Relaxed structures: I41/amd Sn(100) on Pmmn TaNi3(100)

5 cells of Sn(100) on 4 of TaNi3(100), with [01-1] along [01-1]; the film is strained by +2.2% and −4.6% in the plane and +1.3% along its normal. The learned potential PET-MAD placed the film on the substrate, for up to three pairs of terminations. DFT then relaxed up to 6 Å on each side of the interface, with the rest of the substrate held and the rest of the film rigid, and the same atoms of each slab alone.

The interface (Ni72Sn40Ta24), relaxed in r2SCAN+rVV10:
136
Lattice="4.4928 5.0429 0 -8.9857 10.0858 0 0 0 35.84" pbc="T T F"
Ni -0.765 2.522 7.073
Ni -2.973 3.746 7.08
Ni 1.52 3.746 7.08
Ta -0.685 5.044 7.142
Ta 3.807 5.044 7.142
Ni -2.973 6.343 7.082
Ni 1.52 6.343 7.082
Ni -5.258 7.565 7.073
Ni -0.765 7.565 7.073
Ni -7.465 8.789 7.08
Ni -2.973 8.789 7.08
Ta -5.178 10.087 7.142
Ta -0.685 10.087 7.142
Ni -7.466 11.386 7.082
Ni -2.973 11.386 7.082
Ni -5.258 12.608 7.073
Ta 0.674 2.523 9.131
Ni -1.53 3.787 9.148
Ni 2.963 3.787 9.148
Ni -3.704 5.044 9.141
Ni 0.789 5.044 9.141
Ni -1.529 6.299 9.149
Ni 2.964 6.299 9.149
Ta -3.818 7.566 9.131
Ta 0.674 7.566 9.131
Ni -6.023 8.829 9.148
Ni -1.53 8.829 9.148
Ni -8.197 10.086 9.141
Ni -3.704 10.086 9.141
Ni -6.022 11.342 9.149
Ni -1.529 11.342 9.149
Ta -3.818 12.608 9.131
Ni -0.812 2.522 11.24
Ni -2.958 3.786 11.236
Ni 1.534 3.786 11.236
Ta -0.679 5.044 11.245
Ta 3.814 5.044 11.245
Ni -2.958 6.3 11.236
Ni 1.535 6.3 11.236
Ni -5.305 7.565 11.24
Ni -0.812 7.565 11.24
Ni -7.451 8.829 11.236
Ni -2.958 8.829 11.236
Ta -5.172 10.087 11.245
Ta -0.679 10.087 11.245
Ni -7.451 11.342 11.236
Ni -2.958 11.342 11.236
Ni -5.305 12.608 11.24
Ta 0.675 2.521 13.343
Ni -1.536 3.782 13.344
Ni 2.949 3.781 13.347
Ni -3.682 5.045 13.34
Ni 0.805 5.042 13.347
Ni 2.951 6.311 13.347
Ta -3.815 7.561 13.331
Ta 0.672 7.565 13.339
Ni -6.035 8.819 13.33
Ni -1.535 8.817 13.347
Ni -8.175 10.089 13.335
Ni -3.673 10.082 13.328
Ni -1.538 11.347 13.333
Ni -6.036 11.352 13.338
Ta -3.824 12.607 13.334
Ni -1.538 6.307 13.353
Ni -0.797 2.528 15.439
Ni -2.944 3.796 15.43
Ta 3.828 5.028 15.437
Ni 1.536 6.292 15.438
Ni -5.303 7.561 15.399
Ni -7.447 8.839 15.423
Ni -2.946 8.818 15.443
Ta -5.157 10.096 15.408
Ta -0.676 10.082 15.436
Ni -2.94 11.342 15.427
Ni 1.537 3.783 15.453
Ta -0.679 5.054 15.466
Ni -2.948 6.301 15.457
Ni -0.793 7.56 15.471
Ni -7.444 11.338 15.454
Ni -5.297 12.605 15.457
Ta -3.839 7.561 17.433
Ta -3.76 12.607 17.442
Ta 0.714 2.515 17.463
Ni 0.785 5.073 17.549
Ni 2.975 6.28 17.475
Ta 0.766 7.59 17.454
Ni -6.007 8.858 17.471
Ni -3.688 10.061 17.472
Ni -1.489 3.798 17.567
Ni 2.969 3.806 17.583
Ni -3.711 5.044 17.555
Ni -1.494 6.305 17.623
Ni -1.519 8.838 17.559
Ni -8.213 10.082 17.576
Ni -5.975 11.322 17.565
Ni -1.509 11.317 17.556
Sn -0.68 10.079 19.736
Sn -1.301 2.108 19.823
Sn -2.26 4.92 19.808
Sn -6.148 7.863 19.792
Sn -4.288 10.876 19.794
Sn -4.731 14.061 19.849
Sn 1.298 4.092 19.891
Sn -7.211 11.133 19.881
Sn -0.001 6.777 20.047
Sn -2.884 8.141 20.016
Sn -1.206 1.475 22.807
Sn -2.103 4.467 22.831
Sn 0.973 4.458 22.845
Sn -6.239 8.442 22.763
Sn -3.898 10.509 22.811
Sn -0.831 10.497 22.836
Sn -7.133 11.5 22.837
Sn -4.796 13.546 22.844
Sn -2.989 7.478 22.877
Sn 0.05 7.507 22.895
Sn -1.282 1.929 25.821
Sn 1.04 3.958 25.822
Sn -2.181 4.955 25.821
Sn 0.142 6.984 25.822
Sn -6.148 7.993 25.822
Sn -3.08 7.981 25.821
Sn -0.757 10.01 25.822
Sn -7.047 11.018 25.822
Sn -3.978 11.007 25.821
Sn -4.877 14.032 25.821
Sn -1.218 1.485 28.776
Sn 0.987 4.4 28.78
Sn -2.117 4.511 28.776
Sn 0.088 7.426 28.78
Sn -3.015 7.537 28.776
Sn -6.202 8.435 28.78
Sn -0.81 10.452 28.78
Sn -3.914 10.562 28.776
Sn -7.1 11.46 28.78
Sn -4.812 13.588 28.776

The strained slab of I41/amd Sn(100) alone (Sn40), relaxed in r2SCAN+rVV10:
40
Lattice="4.4928 5.0429 0 -8.9857 10.0858 0 0 0 22.4" pbc="T T F"
Sn -1.248 1.782 6.739
Sn 1.018 4.105 6.74
Sn -2.145 4.808 6.739
Sn 0.116 7.13 6.742
Sn -3.042 7.834 6.741
Sn -6.171 8.139 6.74
Sn -0.783 10.156 6.739
Sn -3.945 10.859 6.74
Sn -7.075 11.164 6.741
Sn -4.838 13.885 6.741
Sn -1.247 1.731 9.696
Sn 1.014 4.157 9.697
Sn -2.147 4.757 9.696
Sn 0.117 7.183 9.698
Sn -3.046 7.782 9.697
Sn -6.175 8.192 9.697
Sn -0.782 10.209 9.696
Sn -3.942 10.808 9.696
Sn -7.071 11.218 9.697
Sn -4.844 13.834 9.697
Sn -1.278 1.929 12.685
Sn 1.044 3.957 12.685
Sn -2.177 4.954 12.685
Sn 0.146 6.983 12.685
Sn -6.144 7.992 12.685
Sn -3.075 7.98 12.685
Sn -0.753 10.009 12.685
Sn -7.043 11.017 12.685
Sn -3.974 11.006 12.685
Sn -4.872 14.031 12.685
Sn -1.214 1.484 15.639
Sn 0.991 4.399 15.643
Sn -2.112 4.51 15.639
Sn 0.092 7.425 15.643
Sn -3.011 7.536 15.639
Sn -6.197 8.434 15.643
Sn -0.806 10.451 15.643
Sn -3.909 10.562 15.639
Sn -7.096 11.46 15.643
Sn -4.808 13.587 15.639
